Relaxed crystal structures

Cu2V2O7 (C2/c), relaxed in r2SCAN:
{"group": "C2/c", "cell": {"a": 7.75, "b": 7.95, "c": 10.088, "beta": 109.86}, "sites": [["Cu", "8f", 0.1889, 0.0714, 0.4855], ["V", "8f", 0.221, 0.2797, 0.7861], ["O", "4e", 0, 0.6304, 0.25], ["O", "8f", 0.1237, 0.0903, 0.1023], ["O", "8f", 0.2256, 0.0951, 0.8628], ["O", "8f", 0.2395, 0.2511, 0.3731]]}

KCu3O4 (Cmmm), relaxed in r2SCAN:
{"group": "Cmmm", "cell": {"a": 5.429, "b": 10.778, "c": 3.988}, "sites": [["K", "2a", 0, 0, 0], ["Cu", "2c", 0.5, 0, 0.5], ["Cu", "4j", 0, 0.2406, 0.5], ["O", "8q", 0.2326, 0.3674, 0.5]]}

CuWO4 (P-1), relaxed in r2SCAN:
{"group": "P-1", "cell": {"a": 4.72, "b": 4.874, "c": 5.874, "alpha": 87.78, "beta": 82.03, "gamma": 86.96}, "sites": [["Cu", "2i", 0.0065, 0.2476, 0.3447], ["W", "2i", 0.4779, 0.2551, 0.8279], ["O", "2i", 0.2348, 0.9036, 0.3806], ["O", "2i", 0.2491, 0.4297, 0.649], ["O", "2i", 0.2832, 0.9485, 0.911], ["O", "2i", 0.2858, 0.4289, 0.1206]]}

Cu2NiO3 (Pmmn), relaxed in r2SCAN:
{"group": "Pmmn", "origin": 2, "cell": {"a": 3.987, "b": 9.339, "c": 3.143}, "sites": [["Cu", "4e", 0.25, 0.5867, 0.1719], ["Ni", "2a", 0.25, 0.25, 0.3688], ["O", "2b", 0.25, 0.75, 0.5379], ["O", "4e", 0.25, 0.0979, 0.8851]]}

Cu2As2O7 (C2/c), relaxed in r2SCAN:
{"group": "C2/c", "cell": {"a": 7.385, "b": 8.224, "c": 9.829, "beta": 112.04}, "sites": [["Cu", "8f", 0.0333, 0.1836, 0.49], ["As", "8f", 0.1945, 0.4854, 0.7062], ["O", "4e", 0, 0.5849, 0.25], ["O", "8f", 0.1136, -0.0001, 0.6306], ["O", "8f", 0.1575, 0.3413, 0.1151], ["O", "8f", 0.2322, 0.3312, 0.6086]]}

Cu2V2O7 (Fdd2), relaxed in r2SCAN:
{"group": "Fdd2", "cell": {"a": 20.524, "b": 8.593, "c": 6.371}, "sites": [["Cu", "16b", 0.1649, 0.3684, 0.75], ["V", "16b", 0.1998, 0.4042, 0.2309], ["O", "16b", 0.248, 0.5562, 0.2713], ["O", "16b", 0.1437, 0.4413, 0.0279], ["O", "16b", 0.1617, 0.3487, 0.4536], ["O", "8a", 0.25, 0.25, 0.1485]]}
